Relaxed structures: Cmcm NbB(001) on P-62m TaN(10-11)

6 cells of NbB(001) on 3 of TaN(10-11), with [1-10] along [1-10-1]; the film is strained by +1.5% and −4.6% in the plane and +0.8% along its normal. The learned potential PET-MAD placed the film on the substrate, for up to three pairs of terminations. DFT then relaxed up to 6 Å on each side of the interface, with the rest of the substrate held and the rest of the film rigid, and the same atoms of each slab alone.

The interface (48 B, 45 N, 48 Nb and 45 Ta atoms), relaxed in r2SCAN+rVV10:
186
Lattice="7.7891 5.3537 0 -7.7891 5.3537 0 0 0 38.4" pbc="T T F"
N -4.221 4.712 7.119
N 0.972 4.712 7.119
N 6.165 4.712 7.119
Ta 0.039 3.071 7.718
Ta -2.557 8.425 7.718
Ta 2.635 8.425 7.718
N 0.599 1.016 7.905
N -1.997 6.369 7.905
N 3.196 6.369 7.905
Ta -5.198 6.194 7.998
Ta -0.005 6.194 7.998
Ta 5.188 6.194 7.998
Ta -2.573 4.362 8.374
Ta 2.62 4.362 8.374
Ta 0.024 9.716 8.374
N -1.608 2.397 8.919
N -4.204 7.751 8.919
N 0.989 7.751 8.919
N -4.182 3.247 9.492
N 1.011 3.247 9.492
N -1.585 8.601 9.492
Ta -0.003 1.418 10.022
Ta -2.599 6.772 10.022
Ta 2.594 6.772 10.022
N -2.037 4.728 10.421
N 3.156 4.728 10.421
Ta -5.204 4.753 10.414
Ta -0.011 4.753 10.414
Ta 5.182 4.753 10.414
N 0.559 10.082 10.421
Ta -2.593 2.679 10.82
Ta 2.6 2.679 10.82
Ta 0.004 8.033 10.82
N -4.178 6.207 11.381
N 1.015 6.207 11.381
N 6.207 6.207 11.381
N 1.013 1.683 11.914
N -1.583 7.036 11.914
N 3.61 7.036 11.914
Ta -2.596 5.2 12.464
Ta 2.596 5.2 12.464
Ta 0 10.553 12.464
N -2.04 3.152 12.871
Ta 0 3.152 12.871
N 3.153 3.152 12.871
Ta -2.596 8.506 12.871
N 0.557 8.506 12.871
Ta 2.596 8.506 12.871
Ta -5.201 6.452 13.283
Ta -0.004 6.453 13.283
Ta 5.192 6.472 13.261
N -4.17 4.63 13.832
N 1.008 4.63 13.832
N 6.219 4.634 13.793
N 3.603 5.465 14.327
N -6.773 5.444 14.36
N -1.574 5.449 14.376
Ta -2.584 3.636 14.937
Ta 2.578 3.622 14.898
Ta -0.002 8.957 14.895
N -2.002 1.587 15.278
Ta 0.03 1.582 15.341
N -4.661 6.918 15.337
Ta -2.625 6.923 15.282
N 0.571 6.917 15.305
Ta 2.609 6.946 15.305
Ta 5.197 4.892 15.645
Ta -5.199 4.859 15.738
Ta 0.014 4.885 15.775
N -1.588 8.397 16.174
N -4.153 3.057 16.271
N 1.04 3.071 16.305
N 3.584 3.917 16.689
N 0.976 9.19 16.768
N -1.589 3.922 16.875
Ta -2.531 1.982 17.344
Ta 2.587 2.021 17.395
Ta -0.049 7.358 17.355
N 5.788 5.359 17.59
N -4.741 5.315 17.777
N 0.603 5.376 17.835
Ta 2.675 5.399 17.763
Ta -0.012 10.663 17.759
Ta -2.733 5.308 17.958
Ta -2.658 8.769 18.007
Ta 2.476 8.521 18.13
Ta -0.001 3.315 18.241
N -1.729 6.941 18.42
N 3.754 6.963 18.688
N 1.083 1.48 18.846
Nb -5.583 5.119 19.983
Nb 0.775 5.844 20.014
B 3.21 6.383 19.994
Nb -3.025 3.139 20.105
B 0.62 8.22 20.064
Nb -0.536 1.412 20.249
B 1.783 2.036 20.168
Nb 3.351 3.998 20.169
B 5.643 4.499 20.244
B -0.781 3.766 20.321
B -3.307 5.449 20.334
Nb -1.743 7.574 20.306
Nb 0.978 3.483 21.747
B -3.941 4.64 21.747
B 2.501 5.545 21.736
Nb 4.854 6.104 21.744
Nb -4.2 7.025 21.741
B 0.013 7.363 21.741
Nb 2.296 7.935 21.655
Nb -0.294 9.723 21.684
B 1.24 1.096 21.766
B -1.364 2.9 21.797
B 5.116 3.758 21.804
Nb -1.58 5.262 21.8
B 1.833 1.938 23.346
Nb -3.104 3.151 23.348
Nb -5.694 4.934 23.327
Nb 0.807 5.848 23.347
B 3.13 6.416 23.319
B 0.57 8.211 23.315
Nb -0.503 1.361 23.361
B -0.761 3.712 23.392
Nb 3.375 4.054 23.361
B 5.735 4.611 23.353
B -3.352 5.512 23.385
Nb -1.779 7.617 23.371
B 1.25 1.096 24.95
B -3.949 4.67 24.948
Nb 4.876 6.133 24.941
Nb -4.202 7.024 24.946
Nb 2.288 7.916 24.933
Nb -0.301 9.702 24.938
B -1.355 2.885 24.957
Nb 0.992 3.453 24.952
B 5.137 3.779 24.957
Nb -1.6 5.242 24.961
B 2.539 5.564 24.956
B -0.039 7.353 24.958
Nb -0.507 1.366 26.55
B 1.835 1.932 26.55
Nb -3.104 3.151 26.55
B -0.762 3.716 26.55
Nb 3.387 4.043 26.55
B 5.729 4.609 26.55
Nb -5.7 4.935 26.55
B -3.358 5.501 26.55
Nb 0.791 5.828 26.55
B 3.133 6.393 26.55
Nb -1.806 7.612 26.55
B 0.536 8.178 26.55
B 1.245 1.106 28.141
B -1.351 2.89 28.141
B 5.139 3.782 28.141
B -3.948 4.675 28.141
B 2.543 5.567 28.141
B -0.053 7.352 28.141
Nb 0.995 3.465 28.153
Nb -1.602 5.25 28.153
Nb 4.889 6.142 28.153
Nb -4.198 7.034 28.153
Nb 2.293 7.926 28.153
Nb -0.303 9.711 28.153
B 1.855 1.967 29.721
B -0.741 3.752 29.721
B 5.75 4.644 29.721
B -3.338 5.536 29.721
B 3.153 6.428 29.721
B 0.557 8.213 29.721
Nb -0.512 1.359 29.779
Nb -3.109 3.144 29.779
Nb 3.382 4.036 29.779
Nb -5.705 4.929 29.779
Nb 0.786 5.821 29.779
Nb -1.811 7.606 29.779
B 1.303 1.185 31.218
B -1.294 2.969 31.218
B 5.197 3.862 31.218
B -3.89 4.754 31.218
B 2.601 5.646 31.218
B 0.005 7.431 31.218
Nb 0.941 3.399 31.323
Nb -1.655 5.183 31.323
Nb 4.836 6.076 31.323
Nb -4.252 6.968 31.323
Nb 2.239 7.86 31.323
Nb -0.357 9.645 31.323

The strained slab of Cmcm NbB(001) alone (48 B and 48 Nb atoms), relaxed in r2SCAN+rVV10:
96
Lattice="7.7891 5.3537 0 -7.7891 5.3537 0 0 0 25.6" pbc="T T F"
Nb -0.408 1.418 7.253
B 1.84 1.858 7.321
Nb -3.005 3.203 7.253
B -0.756 3.643 7.321
Nb 3.486 4.095 7.253
B 5.735 4.535 7.321
Nb -5.601 4.987 7.253
B -3.352 5.427 7.321
Nb 0.89 5.88 7.253
B 3.139 6.32 7.321
Nb -1.706 7.664 7.253
B 0.542 8.104 7.321
B 1.285 1.078 8.837
B -1.311 2.863 8.837
Nb 1.054 3.466 8.755
B 5.18 3.755 8.837
B -3.907 4.647 8.837
Nb -1.543 5.251 8.755
B 2.583 5.54 8.837
Nb 4.948 6.143 8.755
Nb -4.139 7.035 8.755
B -0.013 7.324 8.837
Nb 2.352 7.928 8.755
Nb -0.245 9.712 8.755
Nb -0.451 1.365 10.396
B 1.891 1.934 10.399
Nb -3.048 3.149 10.396
B -0.706 3.718 10.399
Nb 3.443 4.041 10.396
B 5.785 4.611 10.399
Nb -5.644 4.934 10.396
B -3.302 5.503 10.399
Nb 0.847 5.826 10.396
B 3.189 6.395 10.399
Nb -1.75 7.611 10.396
B 0.593 8.18 10.399
B 1.296 1.094 12.008
B -1.3 2.878 12.008
Nb 1.038 3.442 11.989
B 5.191 3.771 12.008
B -3.897 4.663 12.008
Nb -1.559 5.227 11.989
B 2.594 5.555 12.008
Nb 4.932 6.119 11.989
Nb -4.155 7.011 11.989
B -0.002 7.34 12.008
Nb 2.336 7.903 11.989
Nb -0.261 9.688 11.989
Nb -0.462 1.355 13.597
B 1.88 1.92 13.597
Nb -3.058 3.139 13.597
B -0.716 3.704 13.597
Nb 3.433 4.031 13.597
B 5.775 4.597 13.597
Nb -5.655 4.924 13.597
B -3.313 5.489 13.597
Nb 0.836 5.816 13.597
B 3.178 6.381 13.597
Nb -1.76 7.601 13.597
B 0.582 8.166 13.597
B 1.29 1.094 15.188
B -1.306 2.878 15.188
Nb 1.04 3.453 15.199
B 5.185 3.771 15.188
B -3.902 4.663 15.188
Nb -1.556 5.238 15.199
B 2.589 5.555 15.188
Nb 4.935 6.13 15.199
Nb -4.152 7.022 15.199
B -0.008 7.34 15.188
Nb 2.338 7.915 15.199
Nb -0.258 9.699 15.199
Nb -0.467 1.348 16.826
B 1.901 1.955 16.768
Nb -3.063 3.132 16.826
B -0.696 3.74 16.768
Nb 3.428 4.025 16.826
B 5.795 4.632 16.768
Nb -5.66 4.917 16.826
B -3.292 5.524 16.768
Nb 0.831 5.809 16.826
B 3.199 6.417 16.768
Nb -1.765 7.594 16.826
B 0.602 8.201 16.768
B 1.348 1.173 18.265
B -1.248 2.958 18.265
B 5.243 3.85 18.265
B -3.844 4.742 18.265
B 2.647 5.634 18.265
B 0.05 7.419 18.265
Nb 0.987 3.387 18.369
Nb -1.61 5.171 18.369
Nb 4.881 6.064 18.369
Nb -4.206 6.956 18.369
Nb 2.285 7.848 18.369
Nb -0.312 9.633 18.369
